NiPd5In2Sn4 (Immm)

This crystal was modelled from Ni3InSn2 (P6/mmm; itself a constructed crystal) by replacing 83.3% of the Ni by Pd in an ordered pattern.

The geometry is from r2SCAN (500 eV cutoff) under symmetry constraints. Values from the hybrid HISS and PBEsol follow a separate relaxation.

Computing times, on virtual CPUs of a shared AMD EPYC server
Method | k-points | One run
r2SCAN | 7×7×7 | 73 s on 2 CPUs
PBEsol | 7×7×7 | 86 s on 1 CPU
HISS | 7×7×7 | 71 s on 16 CPUs
One run is the wall time to compute the 12-atom cell from scratch, at fixed geometry with those k-points, plus any analysis of its bands, orbitals and charges, which differs between methods.

The properties listed below are for a state with no moment on Ni. HISS tends to make a metal's bands too wide and its moments too large, so a GGA is often nearer to measurement. HISS is a doubly range-separated hybrid on PBE, with exact exchange only at middle range. The density of states is a broadened average over interpolated bands, and can be 20% or more from the value at the Fermi level itself.

The crystal is orthorhombic (Immm). Its primitive cell in extended XYZ format, in Å:
12
Lattice="-2.812 4.8706 0 -2.7718 -4.8474 4.3931 2.7718 4.8474 4.3931" pbc="T T T"
Ni -1.406 2.435 0
Pd -1.406 2.435 4.393
Pd 0.02 4.882 4.393
Pd -2.832 -0.012 4.393
Pd -1.386 7.317 4.393
Pd -1.426 -2.447 4.393
In 0 0 0
In 0 0 4.393
Sn -0.052 3.217 6.616
Sn -0.052 3.217 2.17
Sn -2.76 1.653 2.17
Sn -2.76 1.653 6.616

Property | Method and value
Formation energy (eV/atom) | r2SCAN gives −0.447, PBEsol gives −0.473
Volume per atom (Å³) | r2SCAN gives 19.87, HISS gives 19.60, PBEsol gives 19.52
Bulk modulus (GPa) | PBEsol gives 120
Density of states within 0.4 eV of E_F (states/eV per atom) | r2SCAN gives 0.34, HISS gives 0.22, PBEsol gives 0.38
Shear modulus (GPa) | PBEsol gives 44
Debye temperature from elasticity (K) | PBEsol gives 273

It has no band gap in r2SCAN. It has none in HISS either.

At 0 K, r2SCAN finds no imaginary vibration at the zone centre. Its r2SCAN energy of mixing from Ni3InSn2 and Pd3InSn2 in the P6/mmm structure is +12 meV/atom.